Relaxed structures: Fm-3m K2PdCl6(110) on Pm-3m BaSnO3(110)

1 cell of K2PdCl6(110) on 3 of BaSnO3(110), with [1-10] along [1-11]; the film is strained by +5.0% and +5.0% in the plane and −2.6% along its normal. The learned potential PET-MAD placed the film on the substrate, for up to three pairs of terminations. DFT then relaxed up to 6 Å on each side of the interface, with the rest of the substrate held and the rest of the film rigid, and the same atoms of each slab alone.

The interface (21 Ba, 42 Cl, 14 K, 63 O, 7 Pd and 21 Sn atoms), relaxed in r2SCAN+rVV10:
168
Lattice="4.1233 5.8312 0 -8.2465 5.8312 0 0 0 57.6" pbc="T T F"
O -6.184 4.471 6.739
O -2.061 4.47 6.739
O 2.063 4.471 6.739
Ba -4.122 5.684 7.748
Ba 0.001 5.684 7.748
Ba -4.122 11.515 7.748
O 0.001 2.621 7.891
O -4.122 8.452 7.891
O 0.001 8.452 7.891
Sn -2.06 2.974 7.989
Sn 2.063 2.974 7.989
Sn -2.06 8.805 7.989
O -6.185 7.136 9.187
O -2.061 7.136 9.187
O 2.062 7.136 9.187
O -2.065 4.23 9.56
O 2.058 4.23 9.56
O -2.065 10.061 9.56
O -0.001 0.017 10.819
Sn -6.185 5.826 10.823
O -4.124 5.848 10.819
Sn -2.062 5.826 10.823
O -0.001 5.848 10.819
Sn 2.061 5.826 10.823
Ba -0.002 2.889 10.869
Ba -4.126 8.72 10.869
Ba -0.003 8.72 10.869
O -2.062 1.458 12.291
O -6.185 4.373 12.291
O -2.062 4.373 12.291
O 2.062 4.373 12.291
O -6.185 7.289 12.291
O -2.062 7.289 12.291
Ba 0 0 13.749
O -4.123 2.916 13.749
Sn -2.062 2.916 13.749
O 0 2.916 13.749
Sn 2.062 2.916 13.749
Ba -4.123 5.831 13.749
Ba 0 5.831 13.749
O -4.123 8.747 13.749
Sn -2.062 8.747 13.749
O -2.062 1.458 15.207
O -6.185 4.373 15.207
O -2.062 4.373 15.207
O 2.062 4.373 15.207
O -6.185 7.289 15.207
O -2.062 7.289 15.207
O 0 0 16.665
Ba -4.123 2.916 16.665
Ba 0 2.916 16.665
Sn -6.185 5.831 16.665
O -4.123 5.831 16.665
Sn -2.062 5.831 16.665
O 0 5.831 16.665
Sn 2.062 5.831 16.665
Ba -4.123 8.747 16.665
O -2.062 1.458 18.123
O -6.185 4.373 18.123
O -2.062 4.373 18.123
O 2.062 4.373 18.123
O -6.185 7.289 18.123
O -2.062 7.289 18.123
Ba 0 0 19.581
O -4.123 2.916 19.581
Sn -2.062 2.916 19.581
O 0 2.916 19.581
Sn 2.062 2.916 19.581
Ba -4.123 5.831 19.581
Ba 0 5.831 19.581
O -4.123 8.747 19.581
Sn -2.062 8.747 19.581
O -2.062 1.458 21.038
O -6.185 4.373 21.038
O -2.062 4.373 21.038
O 2.062 4.373 21.038
O -6.185 7.289 21.038
O -2.062 7.289 21.038
O -0.012 0.021 22.504
Ba 0.001 2.895 22.454
Sn -6.194 5.822 22.508
O -4.116 5.84 22.525
Sn -2.049 5.847 22.512
Sn 2.052 5.826 22.499
O 0 5.854 22.465
Ba -4.115 8.725 22.484
Ba -0.016 8.726 22.475
O -2.003 4.307 23.846
O 2.015 4.268 23.799
O -2.073 10.063 23.755
O 2.033 7.144 24.111
O -6.186 7.156 24.113
O -2.045 7.189 24.115
Sn -2.056 2.948 25.312
Sn 2.041 2.966 25.33
O -4.141 8.556 25.345
O 0.02 8.593 25.294
O -0.019 2.598 25.428
Sn -2.063 8.845 25.393
Ba -4.104 5.723 25.453
Ba 0.001 5.757 25.63
Ba -4.168 11.504 25.573
O -6.19 4.639 26.493
O -1.959 4.316 26.72
O 1.998 4.375 26.661
Cl -2.179 7.257 27.557
Cl -3.707 3.616 28.241
Cl 0.759 6.393 28.972
K -0.871 3.714 29.35
Pd -0.915 7.986 29.462
K -4.953 6.268 29.651
Cl -2.593 9.543 29.833
Cl -2.087 6.316 30.811
Cl 0.131 0.762 31.036
Cl 2.13 3.372 31.031
Cl -3.922 2.916 31.299
Pd 1.15 2.052 32.695
Cl -0.713 3.446 32.72
K 1.254 6.179 32.728
Cl -5.214 6.495 32.734
K -2.949 9.176 32.847
Cl 0.208 0.673 34.334
Cl 2.136 3.41 34.328
Cl -4.048 3.403 34.41
Cl -1.86 6.504 34.413
K -0.911 3.509 36.03
K -5.001 6.396 36.029
Cl 1.013 6.516 36.028
Pd -0.891 7.869 36.028
Cl -2.796 9.219 36.032
Cl -4.049 3.41 37.64
Cl -1.854 6.505 37.646
Cl 0.201 0.673 37.725
Cl 2.136 3.403 37.722
Pd 1.171 2.038 39.34
Cl -0.734 3.388 39.344
K 1.184 6.396 39.341
Cl -5.172 6.516 39.34
K -2.973 9.34 39.342
Cl 0.208 0.673 40.958
Cl -4.048 3.403 41.035
Cl 2.136 3.41 40.952
Cl -1.86 6.504 41.038
K -0.911 3.509 42.655
K -5.001 6.396 42.653
Cl 1.013 6.516 42.652
Pd -0.891 7.869 42.652
Cl -2.796 9.219 42.656
Cl 0.201 0.673 44.35
Cl -4.049 3.41 44.265
Cl 2.136 3.403 44.347
Cl -1.854 6.505 44.27
Cl -0.729 3.385 45.949
K 1.175 6.398 45.948
Cl -5.177 6.521 45.944
K -2.971 9.336 45.945
Pd 1.171 2.038 45.978
Cl 0.222 0.701 47.637
Cl -4.06 3.38 47.602
Cl 2.12 3.38 47.633
Cl -1.855 6.517 47.614
K -1.173 3.694 49.101
K -4.749 6.21 49.098
Cl 1.001 6.517 49.235
Cl -2.791 9.22 49.233
Pd -0.895 7.869 49.26
Cl -4.04 3.423 50.839
Cl -1.876 6.497 50.847

The strained slab of Fm-3m K2PdCl6(110) alone (42 Cl, 14 K and 7 Pd atoms), relaxed in r2SCAN+rVV10:
63
Lattice="4.1233 5.8312 0 -8.2465 5.8312 0 0 0 38.4" pbc="T T F"
Cl -4.039 3.443 7.71
Cl -1.859 6.495 7.712
Cl 1.029 6.548 9.326
Pd -0.884 7.883 9.296
Cl -2.797 9.218 9.332
K -1.188 3.714 9.424
K -4.712 6.219 9.428
Cl 0.232 0.693 10.909
Cl -4.054 3.414 10.948
Cl 2.122 3.391 10.903
Cl -1.835 6.52 10.949
Pd 1.178 2.045 12.557
Cl -0.731 3.384 12.586
K 1.201 6.405 12.576
Cl -5.159 6.537 12.588
K -2.975 9.347 12.579
Cl 0.216 0.678 14.194
Cl 2.145 3.415 14.188
Cl -4.04 3.408 14.271
Cl -1.852 6.509 14.274
K -0.902 3.514 15.89
K -4.992 6.401 15.889
Cl 1.022 6.521 15.888
Pd -0.882 7.874 15.888
Cl -2.787 9.224 15.892
Cl -4.04 3.415 17.501
Cl -1.845 6.51 17.506
Cl 0.21 0.678 17.586
Cl 2.145 3.408 17.583
Pd 1.18 2.043 19.2
Cl -0.725 3.393 19.204
K 1.192 6.401 19.201
Cl -5.163 6.521 19.2
K -2.964 9.345 19.203
Cl 0.216 0.678 20.819
Cl 2.145 3.415 20.813
Cl -4.04 3.408 20.895
Cl -1.852 6.509 20.898
K -0.902 3.514 22.515
K -4.992 6.401 22.514
Cl 1.022 6.521 22.513
Pd -0.882 7.874 22.512
Cl -2.787 9.224 22.516
Cl -4.04 3.415 24.125
Cl -1.845 6.51 24.131
Cl 0.21 0.678 24.21
Cl 2.145 3.408 24.207
Pd 1.179 2.043 25.839
Cl -0.72 3.39 25.809
K 1.184 6.403 25.808
Cl -5.169 6.526 25.804
K -2.962 9.341 25.805
Cl 0.231 0.706 27.497
Cl -4.052 3.385 27.463
Cl 2.128 3.385 27.493
Cl -1.846 6.522 27.474
K -1.164 3.699 28.962
K -4.74 6.215 28.959
Cl 1.01 6.522 29.096
Pd -0.887 7.875 29.121
Cl -2.782 9.225 29.094
Cl -4.031 3.428 30.7
Cl -1.867 6.502 30.707
